Relaxed structures: P21/c Co2Al9(001) on F-43m AlP(100)

4 cells of Co2Al9(001) on 10 of AlP(100), with [100] along [02-1]; the film is strained by −0.3% and −1.7% in the plane and +0.7% along its normal. The learned potential PET-MAD placed the film on the substrate, for up to three pairs of terminations. DFT then relaxed up to 6 Å on each side of the interface, with the rest of the substrate held and the rest of the film rigid, and the same atoms of each slab alone.

The interface (178 Al, 24 Co and 70 P atoms), relaxed in r2SCAN+rVV10:
272
Lattice="-3.8633 11.59 0 -11.59 -3.8633 0 0 0 43.2" pbc="T T F"
Al -9.655 -1.929 6.708
P -5.792 -0.247 6.68
P -9.658 0.253 6.681
P -1.931 0.253 6.681
Al -13.518 1.935 6.708
Al -5.791 1.935 6.708
P -9.656 3.616 6.68
P -1.929 3.616 6.68
P -13.521 4.116 6.681
P -5.794 4.116 6.681
Al -9.655 5.798 6.708
P -13.519 7.479 6.68
P -5.792 7.479 6.68
P -9.658 7.98 6.681
Al -5.791 9.661 6.708
Al -11.589 -3.863 8.088
Al -11.59 -0.003 8.091
Al -7.725 0 8.088
Al -3.864 -0.003 8.091
Al -11.589 3.863 8.088
Al -7.727 3.86 8.091
Al -3.862 3.863 8.088
Al -11.59 7.724 8.091
Al -7.725 7.727 8.088
Al -3.864 7.724 8.091
P -11.573 -1.934 9.481
P -7.743 -1.933 9.479
P -11.607 1.93 9.479
P -7.709 1.929 9.481
P -3.88 1.931 9.479
P -11.573 5.792 9.481
P -7.743 5.794 9.479
P -3.846 5.792 9.481
P -7.709 9.656 9.481
P -3.88 9.657 9.479
Al -5.795 -1.933 10.831
Al -9.658 1.931 10.831
Al -1.932 1.931 10.831
Al -13.522 5.794 10.831
Al -5.795 5.794 10.831
Al -9.655 -1.931 10.856
Al -13.519 1.932 10.856
Al -5.792 1.932 10.856
Al -9.656 5.796 10.856
Al -5.792 9.659 10.856
P -9.658 0 12.208
P -5.795 0 12.208
P -1.932 0 12.208
P -13.522 3.863 12.208
P -9.658 3.863 12.208
P -5.795 3.863 12.208
P -1.932 3.863 12.208
P -13.522 7.727 12.208
P -9.658 7.727 12.208
P -5.795 7.727 12.208
Al -11.59 0 13.574
Al -7.727 0 13.574
Al -3.863 0 13.574
Al 0 0 13.574
Al -11.59 3.863 13.574
Al -7.727 3.863 13.574
Al -3.863 3.863 13.574
Al -11.59 7.727 13.574
Al -7.727 7.727 13.574
Al -3.863 7.727 13.574
P -11.59 -1.932 14.94
P -7.727 -1.932 14.94
P -11.59 1.932 14.94
P -7.727 1.932 14.94
P -3.863 1.932 14.94
P -11.59 5.795 14.94
P -7.727 5.795 14.94
P -3.863 5.795 14.94
P -7.727 9.658 14.94
P -3.863 9.658 14.94
Al -9.658 -1.932 16.306
Al -5.795 -1.932 16.306
Al -9.658 1.932 16.306
Al -5.795 1.932 16.306
Al -1.932 1.932 16.306
Al -13.522 5.795 16.306
Al -9.658 5.795 16.306
Al -5.795 5.795 16.306
Al -1.932 5.795 16.306
Al -5.795 9.658 16.306
P -9.658 0 17.672
P -5.795 0 17.672
P -1.932 0 17.672
P -13.522 3.863 17.672
P -9.658 3.863 17.672
P -5.795 3.863 17.672
P -1.932 3.863 17.672
P -13.522 7.727 17.672
P -9.658 7.727 17.672
P -5.795 7.727 17.672
Al -11.593 0.02 19.016
Al -7.739 0.019 19.042
Al -3.861 0.013 19.009
Al -3.858 3.857 19.043
Al -15.441 7.709 19.038
Al -11.592 7.737 19.043
Al -7.736 7.71 19.048
Al -3.856 7.759 19.008
Al -11.588 3.846 19.05
Al -7.735 3.864 19.057
P -11.651 -1.915 20.341
P -3.876 5.84 20.337
P -7.802 -1.915 20.402
P -11.585 1.911 20.422
P -7.726 1.94 20.445
P -3.859 1.907 20.403
P -11.574 5.793 20.414
P -3.731 9.644 20.415
P -7.676 9.681 20.355
P -7.793 5.784 20.466
Al -5.79 -1.847 21.636
Al -5.783 5.85 21.712
Al -1.98 5.777 21.733
Al -5.697 9.691 21.685
Al -9.802 -1.955 21.753
Al -9.662 1.862 21.817
Al -5.766 1.947 21.792
Al -1.927 1.904 21.78
Al -13.403 5.72 21.9
Al -9.739 5.746 21.877
P -9.678 7.848 23.024
P -5.75 7.789 23.049
P -5.828 -0.002 23.111
P -5.687 3.941 23.052
P -2.174 3.854 23.053
P -9.75 -0.07 23.21
P -1.681 -0.038 23.169
P -13.185 3.709 23.242
P -13.747 7.718 23.151
P -9.945 3.72 23.345
Al -3.772 -0.634 23.987
Al -7.78 4.181 24.039
Al -11.693 8.56 23.976
Al -3.694 7.997 24.145
Al -11.828 0.379 24.329
Co -11.605 2.973 24.867
Al -3.653 3.739 25.007
Al -3.868 10.817 24.972
Co -5.86 4.532 25.24
Al -9.003 8.381 25.22
Al -6.117 8.564 25.333
Al -8.787 -0.964 25.376
Al -9.584 1.772 25.393
Co -13.545 8.305 25.398
Al -6.025 -0.425 25.608
Al -6.504 2.463 25.724
Al -11.524 -1.934 25.927
Al -10.246 4.644 25.915
Al -2.581 0.741 26.033
Al -13.351 1.652 26.002
Al -13.17 4.445 25.952
Al -7.552 6.012 26.024
Al -11.825 6.919 25.991
Al -4.408 6.276 26.084
Co -7.67 10.161 26.082
Co -3.937 8.7 26.378
Co -1.937 3.026 26.546
Co -7.79 0.874 26.631
Co -9.685 6.704 26.764
Al -14.143 6.479 27.437
Al -5.428 10.284 27.536
Al -11.598 2.933 27.606
Al -9.593 -2.631 27.721
Al -5.945 4.635 27.661
Al -8.234 8.276 27.693
Al -9.544 0.021 27.971
Al -3.689 2.086 28.003
Al -8.927 2.637 27.962
Al -3.23 4.593 28.019
Al -5.621 7.64 28.019
Al -4.298 -0.488 28.097
Al -12.214 0.261 28.067
Al -10.849 8.265 28.097
Al -11.508 5.603 28.173
Al -6.437 1.896 28.326
Al -2.916 7.398 28.27
Al -7.017 -0.663 28.375
Al -1.057 1.476 28.372
Al -8.737 5.433 28.453
Co -6.874 9.278 29.302
Co -10.722 1.512 29.379
Co -12.709 7.286 29.389
Co -4.923 3.433 29.454
Al -13.032 1.906 29.945
Al -14.957 7.65 29.911
Al -2.561 -0.087 29.99
Al -10.501 3.783 30.031
Al -7.241 3.799 29.964
Al -4.737 5.763 29.987
Al -9.188 9.445 30.023
Al -8.566 -2.028 30.074
Al -7.218 7.075 30.235
Al -4.616 9.025 30.214
Al -11.009 -0.711 30.272
Al -5.061 1.187 30.343
Al -8.46 1.276 30.268
Al -2.613 3.241 30.271
Al -13.083 5.145 30.284
Al -10.426 7.025 30.335
Co -6.872 -0.416 30.861
Co -1.077 1.516 30.861
Co -8.804 5.379 30.861
Co -3.009 7.311 30.861
Al -10.758 1.477 31.911
Al -4.963 3.409 31.911
Al -12.69 7.272 31.911
Al -6.895 9.204 31.911
Al -8.806 3.352 32.203
Al -3.011 5.283 32.203
Al -10.738 9.147 32.203
Al -4.942 11.078 32.203
Al -10.787 -2.476 32.256
Al -8.888 -0.575 32.254
Al -4.991 -0.544 32.256
Al -3.093 1.356 32.254
Al -12.718 3.319 32.256
Al -10.82 5.22 32.254
Al -6.923 5.251 32.256
Al -5.025 7.151 32.254
Al -6.936 1.329 32.656
Al -1.141 3.261 32.656
Al -8.867 7.125 32.656
Al -3.072 9.056 32.656
Co -8.883 -2.576 33.612
Co -3.088 -0.644 33.612
Co -10.814 3.219 33.612
Co -5.019 5.151 33.612
Al -9.247 1.52 34.272
Al -12.435 1.564 34.275
Al -6.64 3.496 34.275
Al -3.452 3.452 34.272
Al -11.178 7.315 34.272
Al -14.366 7.359 34.275
Al -5.383 9.247 34.272
Al -8.571 9.291 34.275
Al -7.191 -1.037 34.434
Al -1.396 0.895 34.434
Al -9.122 4.758 34.434
Al -3.327 6.69 34.434
Al -10.448 -0.929 34.464
Al -4.653 1.002 34.464
Al -12.38 4.866 34.464
Al -6.585 6.797 34.464
Co -6.962 1.25 35.216
Co -1.167 3.181 35.216
Co -8.894 7.045 35.216
Co -3.099 8.976 35.216
Al -8.902 -2.613 36.039
Al -3.107 -0.681 36.039
Al -10.834 3.182 36.039
Al -5.039 5.114 36.039
Al -8.621 0.089 36.503
Al -2.826 2.021 36.503
Al -8.166 2.9 36.46
Al -2.371 4.832 36.46
Al -10.552 5.884 36.503
Al -4.757 7.816 36.503
Al -10.098 8.695 36.46
Al -4.303 10.627 36.46
Al -11.566 -2.255 36.606
Al -5.771 -0.323 36.606
Al -11.192 0.568 36.558
Al -5.397 2.5 36.558
Al -13.498 3.54 36.606
Al -7.703 5.472 36.606
Al -13.124 6.363 36.558
Al -7.329 8.295 36.558

The strained slab of P21/c Co2Al9(001) alone (108 Al and 24 Co atoms), relaxed in r2SCAN+rVV10:
132
Lattice="-3.8633 11.59 0 -11.59 -3.8633 0 0 0 25.6" pbc="T T F"
Al -14.86 6.601 6.99
Al -8.931 8.536 7.015
Co -11.575 2.828 7.144
Al -5.876 8.896 7.14
Co -5.799 4.785 7.159
Al -11.631 7.329 7.16
Al -12.678 0.875 7.327
Al -9.633 1.678 7.255
Al -6.838 2.787 7.297
Al -3.873 3.61 7.28
Co -9.711 -3.215 7.612
Al -11.617 -1.984 7.584
Al -8.559 -1.207 7.632
Al -5.747 -0.138 7.637
Al -13.476 3.986 7.599
Al -10.358 4.678 7.604
Al -7.723 5.902 7.606
Al -2.764 0.753 7.688
Al -4.424 6.509 7.727
Co -7.618 10.26 7.727
Co -7.744 0.923 8.372
Co -1.982 2.88 8.398
Co -9.735 6.776 8.37
Co -3.912 8.672 8.367
Al -5.481 10.267 9.434
Al -11.681 2.897 9.453
Al -5.913 4.839 9.47
Al -14.16 6.486 9.463
Al -8.291 8.376 9.502
Al -11.109 8.353 9.631
Al -9.901 -2.536 9.79
Al -8.956 2.688 9.769
Al -3.17 4.622 9.788
Al -4.177 -0.596 9.868
Al -9.463 0.099 9.886
Al -3.667 2.031 9.916
Al -6.397 2.074 9.943
Al -11.478 5.737 9.882
Al -5.634 7.658 9.917
Al -12.204 0.146 9.958
Al -6.907 -0.553 10.21
Al -1.095 1.369 10.186
Al -8.792 5.475 10.19
Al -2.962 7.4 10.187
Co -10.714 1.523 11.248
Co -4.93 3.459 11.253
Co -12.695 7.313 11.254
Co -6.89 9.248 11.268
Al -13.02 1.943 11.739
Al -7.239 3.869 11.733
Al -10.492 3.845 11.782
Al -4.695 5.777 11.79
Al -14.966 7.615 11.844
Al -9.193 9.494 11.842
Al -8.461 -2.003 11.869
Al -2.627 -0.075 11.851
Al -7.239 7.047 12.046
Al -4.6 9.026 12.036
Al -10.949 -0.733 12.097
Al -5.161 1.208 12.114
Al -8.417 1.33 12.086
Al -2.624 3.269 12.097
Al -13.038 5.122 12.053
Al -10.413 7.07 12.064
Co -6.88 -0.401 12.683
Co -1.085 1.53 12.683
Co -8.812 5.394 12.683
Co -3.017 7.325 12.683
Al -10.766 1.492 13.733
Al -4.971 3.424 13.733
Al -12.698 7.287 13.733
Al -6.903 9.219 13.733
Al -8.814 3.366 14.025
Al -3.019 5.298 14.025
Al -10.746 9.161 14.025
Al -4.951 11.093 14.025
Al -10.794 -2.461 14.078
Al -8.896 -0.561 14.076
Al -4.999 -0.53 14.078
Al -3.101 1.371 14.076
Al -12.726 3.334 14.078
Al -10.828 5.234 14.076
Al -6.931 5.265 14.078
Al -5.033 7.166 14.076
Al -6.944 1.344 14.478
Al -1.149 3.276 14.478
Al -8.875 7.139 14.478
Al -3.08 9.071 14.478
Co -8.891 -2.561 15.434
Co -3.096 -0.629 15.434
Co -10.822 3.234 15.434
Co -5.027 5.166 15.434
Al -9.255 1.535 16.094
Al -12.443 1.579 16.097
Al -6.648 3.51 16.097
Al -3.46 3.467 16.094
Al -11.186 7.33 16.094
Al -14.374 7.374 16.097
Al -8.579 9.305 16.097
Al -5.391 9.262 16.094
Al -7.199 -1.022 16.256
Al -10.456 -0.915 16.287
Al -1.404 0.91 16.256
Al -4.661 1.017 16.287
Al -9.13 4.773 16.256
Al -12.388 4.88 16.287
Al -3.335 6.705 16.256
Al -6.593 6.812 16.287
Co -6.97 1.264 17.038
Co -1.175 3.196 17.038
Co -8.902 7.059 17.038
Co -3.107 8.991 17.038
Al -8.91 -2.598 17.861
Al -3.115 -0.667 17.861
Al -10.842 3.197 17.861
Al -5.047 5.128 17.861
Al -8.629 0.104 18.325
Al -2.834 2.036 18.325
Al -8.174 2.915 18.282
Al -2.379 4.846 18.282
Al -10.56 5.899 18.325
Al -4.765 7.831 18.325
Al -10.106 8.71 18.282
Al -4.311 10.641 18.282
Al -11.574 -2.24 18.428
Al -5.779 -0.309 18.428
Al -11.2 0.583 18.38
Al -5.405 2.515 18.38
Al -13.506 3.555 18.428
Al -7.711 5.487 18.428
Al -13.132 6.378 18.38
Al -7.337 8.31 18.38

The interface (178 Al, 24 Co and 70 P atoms), relaxed in r2SCAN+rVV10:
272
Lattice="-3.8633 11.59 0 -11.59 -3.8633 0 0 0 44.8" pbc="T T F"
P -5.793 -0.013 6.689
P -9.656 3.85 6.689
P -1.93 3.85 6.689
P -13.52 7.714 6.689
P -5.793 7.714 6.689
Al -12.085 0.002 8.385
Al -7.234 -0.001 8.381
Al -4.359 0.002 8.385
Al -11.097 3.862 8.381
Al -8.222 3.865 8.385
Al -3.37 3.862 8.381
Al -14.96 7.725 8.381
Al -12.085 7.729 8.385
Al -7.234 7.725 8.381
Al -4.359 7.729 8.385
P -11.588 -1.932 9.653
P -7.73 -1.929 9.656
P -11.594 1.934 9.656
P -7.725 1.931 9.653
P -3.867 1.934 9.656
P -11.588 5.794 9.653
P -7.73 5.797 9.656
P -3.861 5.794 9.653
P -7.725 9.658 9.653
P -3.867 9.661 9.656
Al -9.658 -1.901 11.036
Al -9.657 1.899 11.032
Al -1.93 1.899 11.032
Al -13.521 1.963 11.036
Al -5.795 1.963 11.036
Al -13.52 5.763 11.032
Al -9.658 5.826 11.036
Al -5.794 5.763 11.032
Al -9.657 9.626 11.032
Al -5.795 9.689 11.036
P -9.659 0 12.412
P -5.794 -0.003 12.373
P -1.932 0 12.412
P -13.522 3.864 12.412
P -9.658 3.861 12.373
P -5.795 3.864 12.412
P -1.931 3.861 12.373
P -13.521 7.724 12.373
P -9.659 7.727 12.412
P -5.794 7.724 12.373
Al -11.59 0 13.753
Al -7.727 0 13.753
Al -3.863 0 13.753
Al 0 0 13.753
Al -11.59 3.863 13.753
Al -7.727 3.863 13.753
Al -3.863 3.863 13.753
Al -11.59 7.727 13.753
Al -7.727 7.727 13.753
Al -3.863 7.727 13.753
P -11.59 -1.932 15.119
P -7.727 -1.932 15.119
P -11.59 1.932 15.119
P -7.727 1.932 15.119
P -3.863 1.932 15.119
P -11.59 5.795 15.119
P -7.727 5.795 15.119
P -3.863 5.795 15.119
P -7.727 9.658 15.119
P -3.863 9.658 15.119
Al -9.658 -1.932 16.485
Al -5.795 -1.932 16.485
Al -9.658 1.932 16.485
Al -5.795 1.932 16.485
Al -1.932 1.932 16.485
Al -13.522 5.795 16.485
Al -9.658 5.795 16.485
Al -5.795 5.795 16.485
Al -1.932 5.795 16.485
Al -5.795 9.658 16.485
P -9.658 0 17.851
P -5.795 0 17.851
P -1.932 0 17.851
P -13.522 3.863 17.851
P -9.658 3.863 17.851
P -5.795 3.863 17.851
P -1.932 3.863 17.851
P -13.522 7.727 17.851
P -9.658 7.727 17.851
P -5.795 7.727 17.851
Al -11.59 0 19.217
Al -7.727 0 19.217
Al -3.863 0 19.217
Al 0 0 19.217
Al -11.59 3.863 19.217
Al -7.727 3.863 19.217
Al -3.863 3.863 19.217
Al -11.59 7.727 19.217
Al -7.727 7.727 19.217
Al -3.863 7.727 19.217
P -7.607 1.931 20.536
P -4 5.795 20.54
P -11.524 -1.953 20.569
P -7.647 -1.932 20.593
P -11.617 1.932 20.572
P -3.876 1.927 20.578
P -11.642 5.809 20.555
P -7.689 5.796 20.605
P -7.722 9.651 20.611
P -3.899 9.657 20.611
Al -9.564 1.9 21.784
Al -9.687 5.843 21.849
Al -2.074 5.828 21.824
Al -9.576 -2.012 21.934
Al -1.9 1.892 21.86
Al -5.742 -1.865 22.041
Al -5.76 1.956 22.044
Al -13.544 5.852 21.966
Al -5.829 9.552 22.026
Al -5.804 5.731 22.102
P -9.525 -0.027 23.134
P -9.627 3.856 23.059
P -2.015 3.875 23.092
P -13.683 3.88 23.194
P -1.873 -0.021 23.259
P -9.716 7.705 23.312
P -5.629 0.075 23.48
P -5.939 7.637 23.524
P -13.39 7.729 23.466
P -5.741 3.806 23.57
Al -11.568 0.58 24.146
Al -11.619 3.204 24.144
Al -11.573 -3.563 24.613
Al -7.703 -0.061 24.648
Al -7.916 3.82 24.657
Al -3.907 7.834 24.76
Al -3.536 0.369 24.889
Al -3.581 3.576 24.859
Al -11.426 7.311 24.907
Al -8.016 7.383 24.905
P -11.904 -1.281 25.619
P -11.485 4.988 25.711
P -8.781 1.909 25.869
P -3.155 5.821 25.881
P -7.847 9.638 25.963
Co -2.341 1.994 26.559
Co -9.624 5.818 26.623
Al -3.479 10.046 26.663
Co -8.004 0.044 26.912
Al -5.873 -0.746 27.13
Al -12.983 3.496 27.055
Al -1.631 4.308 27.1
Al -7.559 5.01 27.114
Al -8.431 -2.253 27.182
Co -3.759 7.742 27.152
Al -11.687 -2.825 27.272
Al -10.331 0.293 27.258
Al -6.955 2.062 27.31
Al -10.124 3.382 27.328
Al -9.45 8.018 27.265
Al -2.579 -0.215 27.443
Al -5.949 8.55 27.393
Al -4.248 2.631 27.516
Al -4.757 5.651 27.595
Al -11.897 6.33 27.639
Co -13.724 7.673 28.183
Co -7.923 9.65 28.249
Co -11.75 1.898 28.281
Co -5.982 3.851 28.327
Al -14.045 5.393 28.967
Al -9.762 5.753 29.114
Al -2.195 1.915 29.186
Al -7.979 0.028 29.272
Al -2.267 6.03 29.363
Al -10.055 -1.892 29.533
Al -4.405 7.645 29.511
Al -6.093 -1.995 29.592
Al -4.306 0.047 29.591
Al -12.009 0.109 29.645
Al -8.032 3.765 29.6
Al -11.898 4.015 29.572
Al -7.973 7.774 29.603
Al -4.033 11.469 29.641
Al -6.054 2.089 29.844
Al -6.219 5.71 29.8
Al -10.079 2.007 29.95
Al -4.147 4.004 29.951
Al -12.099 7.783 29.958
Al -6.207 9.795 29.984
Co -12.024 -1.843 30.949
Co -6.209 0.068 31.035
Co -13.97 3.966 31.006
Co -8.176 5.865 31.013
Al -7.935 -1.51 31.544
Al -9.88 7.469 31.478
Al -3.964 9.501 31.534
Al -2.114 0.443 31.571
Al -7.95 1.651 31.553
Al -2.091 3.618 31.6
Al -9.91 4.316 31.562
Al -3.973 6.192 31.628
Al -12.383 2.255 31.722
Al -10.412 -0.275 31.827
Al -12.461 5.571 31.823
Al -8.521 9.959 31.828
Al -10.468 -3.486 31.877
Al -4.586 1.61 31.934
Al -6.655 4.115 31.904
Al -6.548 7.454 31.873
Co -10.111 2.032 32.451
Co -4.316 3.964 32.451
Co -12.042 7.827 32.451
Co -6.247 9.759 32.451
Al -12.025 -1.79 33.501
Al -6.23 0.141 33.501
Al -13.957 4.005 33.501
Al -8.162 5.937 33.501
Al -9.261 -2.055 33.844
Al -3.466 -0.123 33.844
Al -8.88 0.604 33.846
Al -3.085 2.536 33.846
Al -8.49 3.25 33.792
Al -11.193 3.74 33.844
Al -2.695 5.182 33.792
Al -5.398 5.672 33.844
Al -10.811 6.4 33.846
Al -5.016 8.331 33.846
Al -10.422 9.045 33.792
Al -4.627 10.977 33.792
Al -11.545 1.036 34.246
Al -5.75 2.967 34.246
Al -13.477 6.831 34.246
Al -7.682 8.762 34.246
Co -7.657 -0.859 35.202
Co -1.862 1.073 35.202
Co -9.589 4.936 35.202
Co -3.794 6.868 35.202
Al -11.153 -3.025 35.862
Al -5.358 -1.093 35.862
Al -7.306 1.431 35.865
Al -13.084 2.77 35.862
Al -1.511 3.362 35.865
Al -7.289 4.702 35.862
Al -9.237 7.226 35.865
Al -3.442 9.157 35.865
Al -9.805 2.659 36.024
Al -4.01 4.591 36.024
Al -11.737 8.454 36.024
Al -5.942 10.386 36.024
Al -9.914 -0.594 36.054
Al -4.119 1.338 36.054
Al -11.845 5.201 36.054
Al -6.05 7.133 36.054
Co -11.497 1.105 36.806
Co -5.702 3.036 36.806
Co -13.429 6.9 36.806
Co -7.634 8.831 36.806
Al -7.639 -0.821 37.629
Al -1.844 1.111 37.629
Al -9.571 4.974 37.629
Al -3.776 6.906 37.629
Al -7.745 3.009 38.05
Al -1.95 4.941 38.05
Al -9.677 8.804 38.05
Al -3.882 10.736 38.05
Al -9.632 -2.667 38.093
Al -11.558 -0.897 38.148
Al -3.837 -0.736 38.093
Al -5.763 1.034 38.148
Al -11.564 3.128 38.093
Al -13.49 4.897 38.148
Al -5.769 5.059 38.093
Al -7.695 6.829 38.148
Al -9.524 1.096 38.196
Al -3.729 3.027 38.196
Al -11.456 6.891 38.196
Al -5.661 8.822 38.196

The interface (178 Al, 24 Co and 70 P atoms), relaxed in r2SCAN+rVV10:
272
Lattice="-3.8633 11.59 0 -11.59 -3.8633 0 0 0 43.2" pbc="T T F"
Al -9.655 -1.929 6.587
P -5.792 -0.247 6.559
P -9.658 0.253 6.56
P -1.931 0.253 6.56
Al -13.518 1.935 6.587
Al -5.791 1.935 6.587
P -9.656 3.616 6.559
P -1.929 3.616 6.559
P -13.521 4.116 6.56
P -5.794 4.116 6.56
Al -9.655 5.798 6.587
P -13.519 7.479 6.559
P -5.792 7.479 6.559
P -9.658 7.98 6.56
Al -5.791 9.661 6.587
Al -11.589 -3.863 7.967
Al -11.59 -0.003 7.97
Al -7.725 0 7.967
Al -3.864 -0.003 7.97
Al -11.589 3.863 7.967
Al -7.727 3.86 7.97
Al -3.862 3.863 7.967
Al -11.59 7.724 7.97
Al -7.725 7.727 7.967
Al -3.864 7.724 7.97
P -11.573 -1.934 9.36
P -7.743 -1.933 9.357
P -11.607 1.93 9.357
P -7.709 1.929 9.36
P -3.88 1.931 9.357
P -11.573 5.792 9.36
P -7.743 5.794 9.357
P -3.846 5.792 9.36
P -7.709 9.656 9.36
P -3.88 9.657 9.357
Al -9.655 -1.931 10.735
Al -5.795 -1.933 10.71
Al -13.519 1.932 10.735
Al -9.658 1.931 10.71
Al -5.792 1.932 10.735
Al -1.932 1.931 10.71
Al -13.522 5.794 10.71
Al -9.656 5.796 10.735
Al -5.795 5.794 10.71
Al -5.792 9.659 10.735
P -9.658 0 12.087
P -5.795 0 12.087
P -1.932 0 12.087
P -13.522 3.863 12.087
P -9.658 3.863 12.087
P -5.795 3.863 12.087
P -1.932 3.863 12.087
P -13.522 7.727 12.087
P -9.658 7.727 12.087
P -5.795 7.727 12.087
Al -11.59 0 13.453
Al -7.727 0 13.453
Al -3.863 0 13.453
Al 0 0 13.453
Al -11.59 3.863 13.453
Al -7.727 3.863 13.453
Al -3.863 3.863 13.453
Al -11.59 7.727 13.453
Al -7.727 7.727 13.453
Al -3.863 7.727 13.453
P -11.59 -1.932 14.819
P -7.727 -1.932 14.819
P -11.59 1.932 14.819
P -7.727 1.932 14.819
P -3.863 1.932 14.819
P -11.59 5.795 14.819
P -7.727 5.795 14.819
P -3.863 5.795 14.819
P -7.727 9.658 14.819
P -3.863 9.658 14.819
Al -9.658 -1.932 16.184
Al -5.795 -1.932 16.184
Al -9.658 1.932 16.184
Al -5.795 1.932 16.184
Al -1.932 1.932 16.184
Al -13.522 5.795 16.184
Al -9.658 5.795 16.184
Al -5.795 5.795 16.184
Al -1.932 5.795 16.184
Al -5.795 9.658 16.184
P -9.658 0 17.55
P -5.795 0 17.55
P -1.932 0 17.55
P -13.522 3.863 17.55
P -9.658 3.863 17.55
P -5.795 3.863 17.55
P -1.932 3.863 17.55
P -13.522 7.727 17.55
P -9.658 7.727 17.55
P -5.795 7.727 17.55
Al -11.591 -0.015 18.903
Al -7.725 0.004 18.927
Al -3.861 0.002 18.907
Al -0.004 0.001 18.935
Al -7.725 3.845 18.91
Al -11.591 3.856 18.924
Al -3.867 3.866 18.927
Al -11.59 7.738 18.897
Al -7.722 7.73 18.925
Al -3.865 7.747 18.912
P -11.597 -1.918 20.303
P -7.722 -1.94 20.277
P -11.611 1.896 20.276
P -7.74 1.936 20.317
P -3.862 1.917 20.287
P -11.573 5.819 20.256
P -7.709 5.769 20.262
P -3.883 5.824 20.272
P -7.711 9.68 20.282
P -3.861 9.655 20.323
Al -13.476 5.831 21.649
Al -9.636 5.829 21.627
Al -1.963 5.767 21.648
Al -9.646 -1.923 21.651
Al -9.701 1.889 21.671
Al -5.784 1.902 21.675
Al -1.945 1.993 21.69
Al -5.802 5.815 21.663
Al -9.647 9.584 21.651
Al -5.809 9.68 21.702
P -13.299 3.883 22.942
P -5.99 -0.049 22.994
P -1.706 0.042 23.035
P -9.906 3.849 22.951
P -5.63 3.869 23.009
P -2.285 3.9 23.041
P -9.283 7.693 22.985
P -13.548 7.759 23.031
P -9.565 -0.037 23.068
P -5.988 7.733 23.061
Al -7.786 3.658 23.841
Al -11.754 0.034 23.857
Al -3.86 0.029 23.861
Al -11.362 7.654 23.888
Al -3.825 7.917 23.859
Al -13.281 3.757 25.341
Al -9.89 3.984 25.369
Al -5.637 3.958 25.422
Al -13.73 7.764 25.415
Al -1.681 -0.072 25.491
Al -9.451 -0.014 25.513
Al -6.054 0.054 25.459
Al -5.973 7.686 25.535
Al -7.786 9.547 25.5
Al -3.961 1.97 25.649
Al -7.83 5.645 25.666
Al -3.783 6.027 25.721
Al -7.632 -2.031 25.784
Al -11.505 1.719 25.83
Al -2.123 3.913 25.823
Al -11.738 -1.774 25.863
Al -11.763 5.934 25.864
Al -9.58 7.62 26.025
Al -7.709 2.034 26.056
Al -3.772 9.501 26.095
Co -3.869 -0.057 26.83
Co -9.668 -1.961 27
Co -11.594 3.817 26.979
Co -5.803 5.775 26.981
Al -5.545 -1.632 27.617
Al -6.148 9.85 27.599
Al -11.336 -3.607 27.68
Al -13.389 2.3 27.672
Al -9.887 2.283 27.701
Al -4.232 4.066 27.674
Al -5.465 1.53 27.823
Al -2.24 1.538 27.751
Al -7.399 4.172 27.767
Al -9.867 5.38 27.811
Al -12.108 7.863 27.79
Al -8.005 -0.361 27.864
Al -11.105 -0.233 27.921
Al -13.258 5.322 27.916
Al -7.42 7.348 27.865
Al -4.237 7.351 27.946
Co -1.916 3.848 28.402
Co -7.716 1.929 28.5
Co -9.73 7.69 28.474
Co -3.917 9.621 28.509
Al -9.744 -1.933 29.53
Al -3.926 -0.021 29.452
Al -11.631 3.851 29.503
Al -5.88 5.78 29.531
Al -7.035 -2.308 29.885
Al -1.235 -0.369 29.885
Al -9.458 0.845 29.932
Al -12.139 1.182 29.918
Al -3.632 2.741 29.902
Al -6.269 3.09 29.913
Al -8.909 3.509 29.943
Al -3.166 5.399 29.889
Al -14.038 6.956 29.914
Al -5.639 8.568 29.93
Al -8.287 8.912 29.896
Al -11.384 6.587 29.955
Al -6.765 0.452 30.233
Al -0.955 2.378 30.185
Al -8.699 6.264 30.229
Al -2.93 8.178 30.258
Co -10.681 2.421 31.3
Co -4.886 4.353 31.3
Co -12.612 8.216 31.3
Co -6.817 10.148 31.3
Al -11.057 -3.038 31.849
Al -5.262 -1.106 31.849
Al -12.988 2.757 31.849
Al -7.193 4.689 31.849
Al -8.549 -1.067 31.852
Al -2.754 0.864 31.852
Al -10.481 4.727 31.852
Al -4.686 6.659 31.852
Al -11.02 0.21 32.193
Al -5.224 2.141 32.193
Al -8.416 2.193 32.156
Al -2.62 4.125 32.156
Al -12.951 6.005 32.193
Al -7.156 7.936 32.193
Al -10.347 7.988 32.156
Al -4.552 9.92 32.156
Co -6.862 0.473 32.723
Co -1.067 2.405 32.723
Co -8.794 6.268 32.723
Co -2.999 8.2 32.723
Al -10.703 2.369 33.751
Al -4.908 4.3 33.751
Al -12.635 8.164 33.751
Al -6.84 10.095 33.751
Al -6.917 -1.507 34.048
Al -1.123 0.425 34.048
Al -8.849 4.288 34.048
Al -3.054 6.22 34.048
Al -10.761 -1.616 34.123
Al -8.928 0.328 34.119
Al -4.966 0.316 34.123
Al -3.133 2.26 34.119
Al -12.692 4.179 34.123
Al -10.86 6.124 34.119
Al -6.897 6.111 34.123
Al -5.065 8.055 34.119
Al -12.735 0.306 34.456
Al -6.94 2.238 34.456
Al -14.667 6.101 34.456
Al -8.872 8.033 34.456
Co -8.894 -1.678 35.526
Co -3.099 0.254 35.526
Co -10.826 4.117 35.526
Co -5.031 6.049 35.526
Al -11.957 2.255 36.324
Al -9.066 2.77 36.318
Al -6.162 4.187 36.324
Al -3.271 4.702 36.318
Al -13.889 8.05 36.324
Al -10.998 8.565 36.318
Al -8.094 9.982 36.324
Al -5.203 10.497 36.318
Al -7.64 -0.005 36.548
Al -1.845 1.927 36.548
Al -9.572 5.79 36.548
Al -3.777 7.722 36.548
Al -10.598 -0.513 36.624
Al -4.803 1.419 36.624
Al -12.53 5.282 36.624
Al -6.735 7.214 36.624
Co -12.731 0.186 36.756
Co -6.936 2.118 36.756
Co -14.662 5.981 36.756
Co -8.867 7.913 36.756
